Relaxed crystal structures

KScHfO4 (Pmma), relaxed in r2SCAN:
{"group": "Pmma", "cell": {"a": 12.717, "b": 3.211, "c": 5.489}, "sites": [["Sc", "2a", 0, 0, 0], ["Hf", "2d", 0, 0.5, 0.5], ["O", "4i", 0.0817, 0, 0.3418], ["O", "4j", 0.0817, 0.5, 0.8272], ["K", "2e", 0.25, 0, 0.6863]]}

KPt2ScO6 (C2/m), relaxed in r2SCAN:
{"group": "C2/m", "cell": {"a": 5.403, "b": 9.225, "c": 6.603, "beta": 103.92}, "sites": [["K", "2c", 0, 0, 0.5], ["Sc", "2b", 0, 0.5, 0], ["Pt", "4g", 0, 0.1675, 0], ["O", "4i", 0.2027, 0, 0.1593], ["O", "8j", 0.2219, 0.329, 0.1606]]}

KScIr4P4 (P4/mmm), relaxed in r2SCAN:
{"group": "P4/mmm", "cell": {"a": 3.911, "c": 11.447}, "sites": [["Sc", "1a", 0, 0, 0], ["K", "1d", 0.5, 0.5, 0.5], ["Ir", "4i", 0, 0.5, 0.2096], ["P", "2h", 0.5, 0.5, 0.0972], ["P", "2g", 0, 0, 0.3287]]}

KScPt2 (R-3m), relaxed in r2SCAN:
{"group": "R-3m", "cell": {"a": 4.495, "c": 17.87}, "sites": [["K", "3a", 0, 0, 0], ["Sc", "3b", 0, 0, 0.5], ["Pt", "6c", 0, 0, 0.2011]]}

KPt2ScO6 (P-31m), relaxed in r2SCAN:
{"group": "P-31m", "cell": {"a": 5.323, "c": 6.644}, "sites": [["Sc", "1a", 0, 0, 0], ["K", "1b", 0, 0, 0.5], ["Pt", "2c", "1/3", "2/3", 0], ["O", "6k", 0.3434, 0, 0.1575]]}

KPt2ScO6 (Cmcm), relaxed in r2SCAN:
{"group": "Cmcm", "cell": {"a": 9.225, "b": 5.402, "c": 12.829}, "sites": [["Sc", "4a", 0, 0, 0], ["Pt", "8e", 0.3325, 0, 0], ["O", "8f", 0, 0.3441, 0.0796], ["O", "16h", 0.171, 0.8254, 0.0802], ["K", "4c", 0, 0.6444, 0.25]]}

KScIr2O6 (C2/m), relaxed in r2SCAN:
{"group": "C2/m", "cell": {"a": 5.449, "b": 8.664, "c": 6.682, "beta": 105.06}, "sites": [["K", "2c", 0, 0, 0.5], ["Sc", "2b", 0, 0.5, 0], ["Ir", "4g", 0, 0.154, 0], ["O", "4i", 0.2353, 0, 0.1852], ["O", "8j", 0.2209, 0.3231, 0.1571]]}
